Relaxed structures: Cmcm ZrGe2(010) on Fm-3m KF(100)

1 cell of ZrGe2(010) on 1 of KF(100), with [100] along [011]; the film is strained by −0.8% and −2.1% in the plane and +1.3% along its normal. The learned potential PET-MAD placed the film on the substrate, for up to three pairs of terminations. DFT then relaxed up to 6 Å on each side of the interface, with the rest of the substrate held and the rest of the film rigid, and the same atoms of each slab alone.

The interface (7 F, 8 Ge, 7 K and 4 Zr atoms), relaxed in r2SCAN+rVV10:
26
Lattice="3.7311 0 0 0 3.7311 0 0 0 44.8" pbc="T T F"
K 0 0 6.674
F 1.865 1.864 6.696
F 0.004 0.005 9.307
K 1.875 1.873 9.32
K 0 0 11.964
F 1.866 1.866 11.964
F 0 0 14.602
K 1.866 1.866 14.602
K 0 0 17.24
F 1.866 1.866 17.24
K 1.879 1.855 19.922
F 0.013 3.72 19.857
K 0.026 3.721 22.479
F 1.892 1.855 22.739
Zr 1.894 1.855 25.247
Ge 0.028 3.72 25.465
Ge 0.029 1.855 27.431
Zr 1.895 3.72 28.267
Ge 1.893 1.855 30.475
Ge 0.03 3.72 30.473
Zr 0.028 1.855 32.671
Ge 1.894 3.72 33.431
Ge 1.892 1.855 35.259
Zr 0.027 3.72 35.823
Ge 0.028 1.861 38.136
Ge 1.891 3.723 38.125

The slab of Fm-3m KF(100) alone (7 F and 7 K atoms), relaxed in r2SCAN+rVV10:
14
Lattice="3.7311 0 0 0 3.7311 0 0 0 30.24" pbc="T T F"
K 0 0 7.195
F 1.865 1.864 7.217
F 0.004 0.005 9.828
K 1.875 1.873 9.841
K 0 0 12.484
F 1.866 1.866 12.484
F 0 0 15.123
K 1.866 1.866 15.123
K 0 0 17.761
F 1.866 1.866 17.761
F 0 0 20.407
K 1.866 1.865 20.4
K 0.001 0 23.046
F 1.866 1.865 23.026

The strained slab of Cmcm ZrGe2(010) alone (8 Ge and 4 Zr atoms), relaxed in r2SCAN+rVV10:
12
Lattice="3.7311 0 0 0 3.7311 0 0 0 25.92" pbc="T T F"
Ge 0.034 3.72 6.432
Zr 1.899 1.855 6.536
Ge 0.034 1.855 8.626
Zr 1.9 3.721 9.473
Ge 1.899 1.856 11.683
Ge 0.035 3.721 11.682
Zr 0.034 1.856 13.88
Ge 1.899 3.721 14.64
Ge 1.897 1.856 16.468
Zr 0.032 3.72 17.031
Ge 0.033 1.862 19.344
Ge 1.897 3.724 19.334

The interface (7 F, 8 Ge, 7 K and 4 Zr atoms), relaxed in r2SCAN+rVV10:
26
Lattice="3.7311 0 0 0 3.7311 0 0 0 46.08" pbc="T T F"
K 0 0 6.988
F 1.865 1.864 7.01
F 0.004 0.005 9.621
K 1.875 1.873 9.634
K 0 0 12.278
F 1.866 1.866 12.278
F 0 0 14.916
K 1.866 1.866 14.916
K 0 0 17.554
F 1.866 1.866 17.554
F 3.717 0.004 20.202
K 1.852 1.87 20.187
K 3.708 0.006 22.808
F 1.843 1.872 22.829
Ge 1.844 1.876 25.597
Zr 3.71 0.011 26.369
Ge 1.844 0.011 28.547
Ge 3.71 1.877 28.552
Zr 1.844 1.877 30.76
Ge 3.71 0.011 31.52
Ge 3.712 1.878 33.27
Zr 1.846 0.013 34.031
Ge 3.708 0.017 36.227
Ge 1.842 1.882 36.229
Zr 3.703 1.883 38.396
Ge 1.839 0.016 39.145

The strained slab of Cmcm ZrGe2(010) alone (8 Ge and 4 Zr atoms), relaxed in r2SCAN+rVV10:
12
Lattice="3.7311 0 0 0 3.7311 0 0 0 26.88" pbc="T T F"
Ge 1.847 1.88 6.784
Zr 3.712 0.015 7.409
Ge 1.847 0.015 9.605
Ge 3.713 1.881 9.609
Zr 1.847 1.88 11.812
Ge 3.712 0.015 12.572
Ge 3.714 1.881 14.322
Zr 1.848 0.016 15.083
Ge 3.71 0.02 17.279
Ge 1.845 1.885 17.281
Zr 3.705 1.886 19.448
Ge 1.841 0.02 20.197

The interface (7 F, 8 Ge, 7 K and 4 Zr atoms), relaxed in r2SCAN+rVV10:
26
Lattice="3.7311 0 0 0 3.7311 0 0 0 46.08" pbc="T T F"
K 0 0 7.106
F 1.865 1.864 7.129
F 0.004 0.005 9.74
K 1.875 1.873 9.753
K 0 0 12.396
F 1.866 1.866 12.396
F 0 0 15.035
K 1.866 1.866 15.035
K 0 0 17.673
F 1.866 1.866 17.673
K 1.887 1.861 20.306
F 0.022 3.727 20.312
F 1.919 1.86 22.918
K 0.054 3.726 22.926
Ge 1.988 0.01 26.128
Ge 0.123 1.873 26.348
Zr 1.991 1.87 28.648
Ge 0.126 0.004 29.144
Ge 0.127 1.87 30.986
Zr 1.992 0.005 31.747
Ge 0.127 0.004 33.942
Ge 1.99 1.869 33.943
Zr 0.125 1.868 36.119
Ge 1.989 0.003 36.938
Zr 0.121 0.001 38.977
Ge 1.989 1.865 39.048

The strained slab of Cmcm ZrGe2(010) alone (8 Ge and 4 Zr atoms), relaxed in r2SCAN+rVV10:
12
Lattice="3.7311 0 0 0 3.7311 0 0 0 25.92" pbc="T T F"
Ge 1.998 0.008 6.415
Ge 0.133 1.873 6.641
Zr 1.998 1.873 8.941
Ge 0.133 0.007 9.435
Ge 0.133 1.873 11.281
Zr 1.998 0.008 12.042
Ge 0.133 0.006 14.237
Ge 1.997 1.872 14.238
Zr 0.132 1.871 16.414
Ge 1.996 0.006 17.233
Zr 0.128 0.003 19.272
Ge 1.996 1.867 19.344
